Relaxed crystal structures

MnFeHfN3 (I4/mmm), relaxed in r2SCAN:
{"group": "I4/mmm", "cell": {"a": 4.241, "c": 14.671}, "sites": [["Mn", "4c", 0, 0.5, 0], ["Fe", "4e", 0, 0, 0.1389], ["Hf", "4e", 0, 0, 0.3467], ["N", "2a", 0, 0, 0], ["N", "2b", 0, 0, 0.5], ["N", "8g", 0, 0.5, 0.139]]}

MnFeHfN3 (Cmc21), relaxed in r2SCAN:
{"group": "Cmc2_1", "cell": {"a": 3.231, "b": 5.53, "c": 15.894}, "sites": [["Mn", "4a", 0, 0.1686, 0], ["Fe", "4a", 0, 0.1817, 0.3418], ["Hf", "4a", 0, 0.485, 0.6554], ["N", "4a", 0, 0.1483, 0.8767], ["N", "4a", 0, 0.1551, 0.5695], ["N", "4a", 0, 0.1787, 0.218]]}

MnFeHfN3 (P3m1), relaxed in r2SCAN:
{"group": "P3m1", "cell": {"a": 3.248, "c": 7.887}, "sites": [["Hf", "1a", 0, 0, 0], ["N", "1b", "1/3", "2/3", 0.1361], ["Mn", "1b", "1/3", "2/3", 0.3767], ["N", "1a", 0, 0, 0.503], ["Fe", "1c", "2/3", "1/3", 0.6252], ["N", "1c", "2/3", "1/3", 0.8559]]}

MnFeHfN3 (Cm), relaxed in r2SCAN:
{"group": "Cm", "cell": {"a": 5.532, "b": 3.232, "c": 8.152, "beta": 103.68}, "sites": [["Mn", "2a", 0, 0, 0], ["Fe", "2a", 0.2486, 0, 0.6854], ["Hf", "2a", 0.4526, 0, 0.3115], ["N", "2a", 0.1595, 0, 0.4366], ["N", "2a", 0.7214, 0, 0.1384], ["N", "2a", 0.9421, 0, 0.7537]]}

MnFeHfN3 (P21/m), relaxed in r2SCAN:
{"group": "P2_1/m", "cell": {"a": 7.166, "b": 4.338, "c": 9.468, "beta": 101.28}, "sites": [["Mn", "2e", 0.1347, 0.25, 0.055], ["Mn", "2e", 0.2907, 0.25, 0.6991], ["Fe", "2e", 0.4771, 0.25, 0.3981], ["Fe", "2e", 0.9697, 0.25, 0.3919], ["Hf", "2e", 0.6465, 0.25, 0.0686], ["Hf", "2e", 0.8006, 0.25, 0.7173], ["N", "2e", 0.0203, 0.25, 0.6068], ["N", "2e", 0.1943, 0.25, 0.2742], ["N", "2e", 0.3679, 0.25, 0.9405], ["N", "2e", 0.5221, 0.25, 0.6073], ["N", "2e", 0.7006, 0.25, 0.2925], ["N", "2e", 0.8575, 0.25, 0.9464]]}

MnFeHfN3 (Imm2), relaxed in r2SCAN:
{"group": "Imm2", "cell": {"a": 3.071, "b": 4.39, "c": 9.044}, "sites": [["Hf", "2a", 0, 0, 0], ["Mn", "2a", 0, 0, 0.3311], ["Fe", "2a", 0, 0, 0.6701], ["N", "2b", 0, 0.5, -0.0124], ["N", "2b", 0, 0.5, 0.3341], ["N", "2b", 0, 0.5, 0.6736]]}

MnFeHfN3 (Cmc21), relaxed in r2SCAN:
{"group": "Cmc2_1", "cell": {"a": 3.191, "b": 17.021, "c": 5.285}, "sites": [["Hf", "4a", 0, 0.1845, 0.25], ["Mn", "4a", 0, 0.9666, 0.0163], ["Fe", "4a", 0, 0.3739, 0.2975], ["N", "4a", 0, 0.7224, 0.0018], ["N", "4a", 0, 0.3881, -0.0738], ["N", "4a", 0, 0.0752, -0.1017]]}

MnFeHfN3 (R3m), relaxed in r2SCAN:
{"group": "R3m", "cell": {"a": 3.234, "c": 23.141}, "sites": [["Hf", "3a", 0, 0, 0], ["N", "3a", 0, 0, 0.7244], ["Fe", "3a", 0, 0, 0.4364], ["N", "3a", 0, 0, 0.5155], ["Mn", "3a", 0, 0, 0.2051], ["N", "3a", 0, 0, 0.29]]}

MnFeHfN3 (Cm), relaxed in r2SCAN:
{"group": "Cm", "cell": {"a": 5.512, "b": 3.241, "c": 16.111, "beta": 98.18}, "sites": [["Mn", "2a", 0, 0, 0], ["Mn", "2a", 0.1297, 0, 0.3412], ["Fe", "2a", 0.2605, 0, 0.6812], ["Fe", "2a", 0.6392, 0, 0.8407], ["Hf", "2a", 0.716, 0, 0.1549], ["Hf", "2a", 0.846, 0, 0.4956], ["N", "2a", 0.0787, 0, 0.2165], ["N", "2a", 0.2095, 0, 0.5576], ["N", "2a", 0.3503, 0, 0.0684], ["N", "2a", 0.4822, 0, 0.4091], ["N", "2a", 0.5927, 0, 0.7171], ["N", "2a", 0.9736, 0, 0.8761]]}

MnFeHfN3 (P63mc), relaxed in r2SCAN:
{"group": "P6_3mc", "cell": {"a": 3.223, "c": 15.783}, "sites": [["Hf", "2b", "1/3", "2/3", 0], ["N", "2a", 0, 0, 0.0873], ["Mn", "2b", "2/3", "1/3", 0.1562], ["N", "2b", "2/3", "1/3", 0.28], ["Fe", "2b", "1/3", "2/3", 0.3132], ["N", "2b", "1/3", "2/3", 0.4385]]}

MnFeHfN3 (Pnma), relaxed in r2SCAN:
{"group": "Pnma", "cell": {"a": 8.091, "b": 2.923, "c": 10.768}, "sites": [["Mn", "4c", 0.1296, 0.25, 0.3009], ["Fe", "4c", 0.0222, 0.25, 0.905], ["Hf", "4c", 0.3161, 0.25, 0.0583], ["N", "4c", 0.3076, 0.25, 0.4306], ["N", "4c", -0.0128, 0.25, 0.6074], ["N", "4c", 0.3125, 0.25, 0.6844]]}

MnFeHfN3 (Pnma), no spin, relaxed in r2SCAN:
{"group": "Pnma", "cell": {"a": 7.6, "b": 2.94, "c": 10.329}, "sites": [["Mn", "4c", 0.1051, 0.25, 0.2869], ["Fe", "4c", 0.1255, 0.25, 0.7977], ["Hf", "4c", 0.2821, 0.25, 0.0502], ["N", "4c", 0.2913, 0.25, 0.4017], ["N", "4c", 0.0251, 0.25, 0.6238], ["N", "4c", 0.3797, 0.25, 0.6627]]}

MnFeHfN3 (Pmn21), relaxed in r2SCAN:
{"group": "Pmn2_1", "cell": {"a": 3.286, "b": 9.467, "c": 4.465}, "sites": [["Hf", "2a", 0, 0.9023, 0], ["N", "2a", 0, 0.9221, 0.4959], ["Mn", "2a", 0, 0.2405, 0.0042], ["N", "2a", 0, 0.4497, 0.9757], ["Fe", "2a", 0, 0.4489, 0.5319], ["N", "2a", 0, 0.2346, 0.4899]]}

MnFeHfN3 (Pc), relaxed in r2SCAN:
{"group": "Pc", "cell": {"a": 8.121, "b": 3.203, "c": 5.576, "beta": 102.46}, "sites": [["Mn", "2a", 0, 0.2717, 0], ["Fe", "2a", 0.6845, 0.2499, 0.2117], ["Hf", "2a", 0.311, 0.2477, 0.4264], ["N", "2a", 0.4362, 0.252, 0.1338], ["N", "2a", 0.1382, 0.25, 0.7077], ["N", "2a", 0.7541, 0.2534, 0.8986]]}

MnFeHfN3 (Pm), relaxed in r2SCAN:
{"group": "Pm", "cell": {"a": 5.558, "b": 3.219, "c": 8.083, "beta": 103.47}, "sites": [["Mn", "1a", 0, 0, 0], ["Fe", "1b", 0.5027, 0.5, 0.0093], ["Mn", "1a", 0.2561, 0, 0.6941], ["Fe", "1b", 0.7486, 0.5, 0.6894], ["Hf", "1a", 0.4495, 0, 0.3156], ["Hf", "1b", 0.9484, 0.5, 0.3126], ["N", "1a", 0.1571, 0, 0.4366], ["N", "1b", 0.6578, 0.5, 0.437], ["N", "1a", 0.7214, 0, 0.1357], ["N", "1b", 0.2243, 0.5, 0.1338], ["N", "1a", 0.9407, 0, 0.7582], ["N", "1b", 0.4408, 0.5, 0.7698]]}

MnFeHfN3 (C2/m), relaxed in r2SCAN:
{"group": "C2/m", "cell": {"a": 11.668, "b": 2.894, "c": 7.962, "beta": 105.62}, "sites": [["Hf", "4i", 0.7997, 0, 0.8273], ["Mn", "4i", 0.9511, 0, 0.1861], ["Fe", "4i", 0.6068, 0, 0.505], ["N", "4i", 0.8281, 0, 0.341], ["N", "4i", 0.6477, 0, 0.9547], ["N", "4i", 0.577, 0, 0.2553]]}

MnFeHfN3 (Pmm2), relaxed in r2SCAN:
{"group": "Pmm2", "cell": {"a": 3.1, "b": 3.142, "c": 27.484}, "sites": [["Mn", "1a", 0, 0, 0], ["Mn", "1a", 0, 0, 0.1616], ["Mn", "1a", 0, 0, 0.5291], ["Mn", "1d", 0.5, 0.5, 0.7716], ["Fe", "1a", 0, 0, 0.6907], ["Fe", "1a", 0, 0, 0.8521], ["Fe", "1d", 0.5, 0.5, 0.6092], ["Fe", "1d", 0.5, 0.5, 0.9319], ["Hf", "1a", 0, 0, 0.3332], ["Hf", "1d", 0.5, 0.5, 0.0816], ["Hf", "1d", 0.5, 0.5, 0.2391], ["Hf", "1d", 0.5, 0.5, 0.434], ["N", "1a", 0, 0, 0.0788], ["N", "1a", 0, 0, 0.2481], ["N", "1a", 0, 0, 0.4087], ["N", "1b", 0, 0.5, 0.4886], ["N", "1b", 0, 0.5, 0.6503], ["N", "1b", 0, 0.5, 0.8107], ["N", "1c", 0.5, 0, 0.5677], ["N", "1c", 0.5, 0, 0.7333], ["N", "1c", 0.5, 0, 0.8941], ["N", "1d", 0.5, 0.5, 0.0004], ["N", "1d", 0.5, 0.5, 0.1619], ["N", "1d", 0.5, 0.5, 0.3272]]}
